Relaxed structures: Hf2Ti2Al3

In Hf2Ti2Al3, a fraction x of the Ti atoms was replaced by Mn. Every composition used one cell of 7 atoms with 2 of these sites, and the atoms and the lattice relaxed.

Hf2Ti2Al3 (P6/mmm), relaxed in LDA (VASP):
{"group": "P6/mmm", "cell": {"a": 5.184, "c": 5.047}, "sites": [["Al", "3g", 0, 0.5, 0.5], ["Hf", "2c", "1/3", "2/3", 0], ["Ti", "2e", 0, 0, 0.2309]]}

Hf2Ti2Al3 (P6/mmm), relaxed in r2SCAN+rVV10 (our DFT code):
{"group": "P6/mmm", "cell": {"a": 5.236, "c": 5.143}, "sites": [["Al", "3g", 0, 0.5, 0.5], ["Hf", "2c", "1/3", "2/3", 0], ["Ti", "2e", 0, 0, 0.2331]]}

Hf2Ti2Al3 (P6/mmm), relaxed in HSE06 (our DFT code):
{"group": "P6/mmm", "cell": {"a": 5.256, "c": 5.164}, "sites": [["Al", "3g", 0, 0.5, 0.5], ["Hf", "2c", "1/3", "2/3", 0], ["Ti", "2e", 0, 0, 0.2328]]}

Hf2Ti2Al3 (P6/mmm), relaxed in WC (SIESTA):
{"group": "P6/mmm", "cell": {"a": 5.233, "c": 5.117}, "sites": [["Al", "3g", 0, 0.5, 0.5], ["Hf", "2c", "1/3", "2/3", 0], ["Ti", "2e", 0, 0, 0.2325]]}

Hf2TiMnAl3 (P6mm), spin-polarized, relaxed in PBEsol (our DFT code):
{"group": "P6mm", "cell": {"a": 5.141, "c": 4.993}, "sites": [["Al", "3c", 0, 0.5, 0.4947], ["Hf", "2b", "1/3", "2/3", 0.999], ["Mn", "1a", 0, 0, 0.2357], ["Ti", "1a", 0, 0, 0.7823]]}

Hf2TiMnAl3 (P6mm), spin-polarized, relaxed in LDA (VASP) (doubtful):
{"group": "P6mm", "cell": {"a": 5.095, "c": 4.922}, "sites": [["Al", "3c", 0, 0.5, 0.4943], ["Hf", "2b", "1/3", "2/3", 0.9998], ["Mn", "1a", 0, 0, 0.2259], ["Ti", "1a", 0, 0, 0.7916]]}

Hf2TiMnAl3 (P6mm), spin-polarized, relaxed in r2SCAN+rVV10 (our DFT code) (doubtful):
{"group": "P6mm", "cell": {"a": 5.204, "c": 5.113}, "sites": [["Al", "3c", 0, 0.5, 0.4948], ["Hf", "2b", "1/3", "2/3", 0.9976], ["Mn", "1a", 0, 0, 0.2504], ["Ti", "1a", 0, 0, 0.7699]]}

Hf2TiMnAl3 (P6mm), spin-polarized, relaxed in WC (SIESTA) (doubtful):
{"group": "P6mm", "cell": {"a": 5.151, "c": 5.028}, "sites": [["Al", "3c", 0, 0.5, 0.4942], ["Hf", "2b", "1/3", "2/3", 0.9982], ["Mn", "1a", 0, 0, 0.2429], ["Ti", "1a", 0, 0, 0.7782]]}

Hf2Mn2Al3 (P6/mmm), spin-polarized, not the ground state, relaxed in PBEsol (our DFT code):
{"group": "P6/mmm", "cell": {"a": 5.014, "c": 5.061}, "sites": [["Al", "3g", 0, 0.5, 0.5], ["Hf", "2c", "1/3", "2/3", 0], ["Mn", "2e", 0, 0, 0.2398]]}

Hf2Mn2Al3 (P6/mmm), spin-polarized, not the ground state, relaxed in LDA (VASP):
{"group": "P6/mmm", "cell": {"a": 4.924, "c": 5.008}, "sites": [["Al", "3g", 0, 0.5, 0.5], ["Hf", "2c", "1/3", "2/3", 0], ["Mn", "2e", 0, 0, 0.2404]]}

Hf2Mn2Al3 (P6/mmm), spin-polarized, not the ground state, relaxed in r2SCAN+rVV10 (our DFT code):
{"group": "P6/mmm", "cell": {"a": 5.13, "c": 5.195}, "sites": [["Al", "3g", 0, 0.5, 0.5], ["Hf", "2c", "1/3", "2/3", 0], ["Mn", "2e", 0, 0, 0.2413]]}

Hf2Mn2Al3 (P6/mmm), spin-polarized, not the ground state, relaxed in HSE06 (our DFT code):
{"group": "P6/mmm", "cell": {"a": 5.225, "c": 5.275}, "sites": [["Al", "3g", 0, 0.5, 0.5], ["Hf", "2c", "1/3", "2/3", 0], ["Mn", "2e", 0, 0, 0.2399]]}
